Rb3NaH4Po4 (Imm2)

Rb3NaH4Po4 was built from RbHPo (Amm2; itself a constructed crystal) by replacing 25% of the Rb by Cs in an ordered pattern, then replacing Cs by Na.

How was it computed?
PBEsol: plane-wave DFT, gave the structure
PET-MAD-S 1.6: machine-learned potential, relaxed for itself
r2SCAN: meta-GGA DFT, relaxed for itself

Computing times, on virtual CPUs of a shared Intel Xeon server
Method | k-points | One run
PBEsol | 5×5×5 | 4.6 min on 1 CPU
r2SCAN | 5×5×5 | 3.5 min on 1 CPU
HISS | 5×5×5 | 4.7 min on 16 CPUs
HSE06 | 5×5×5 | 3.1 min on 16 CPUs
PET-MAD-S 1.6 | n/a | under 1 s on 1 CPU
One run is the wall time to compute the 12-atom cell from scratch, at fixed geometry with those k-points, plus any analysis of its bands, orbitals and charges, which differs between methods.

Spin-orbit coupling splits the 6p bands of Po by 2 eV or more, so the gaps, masses and densities of states of a method without it are rough. The density of states is a broadened average over interpolated bands, and can be 20% or more from the value at the Fermi level itself.

What does the calculation predict?
Formation energy (eV/atom): PBEsol gives −0.422, PET-MAD-S 1.6 gives −0.566, r2SCAN gives −0.545
Volume per atom (Å³): PBEsol gives 30.66, PET-MAD-S 1.6 gives 32.24, r2SCAN gives 32.37
Density of states within 0.4 eV of E_F (states/eV per atom): PBEsol gives 0.38
Highest phonon at Γ (cm⁻¹): PBEsol gives 3961, PET-MAD-S 1.6 gives 4329, r2SCAN gives 4255

It has no band gap in PBEsol, and the states at the Fermi level are mainly Po p.

What is known of its stability?
At 0 K, PBEsol finds a vibration that is very soft or unstable.

Where are the atoms?
data_Rb3NaH4Po4
_symmetry_space_group_name_H-M 'Imm2'
_symmetry_Int_Tables_number 44
_cell_length_a 5.884
_cell_length_b 12.769
_cell_length_c 9.793
_cell_angle_alpha 90
_cell_angle_beta 90
_cell_angle_gamma 90
loop_
_atom_site_label
_atom_site_fract_x
_atom_site_fract_y
_atom_site_fract_z
H1 0.0659 0 0.2907
H2 0.4342 0 0.8085
Na1 0 0 0.0029
Rb1 0 0.5 0.0114
Rb2 0 0.2422 0.3314
Po1 0 0.1236 0.6912
Po2 0 0.3775 0.6551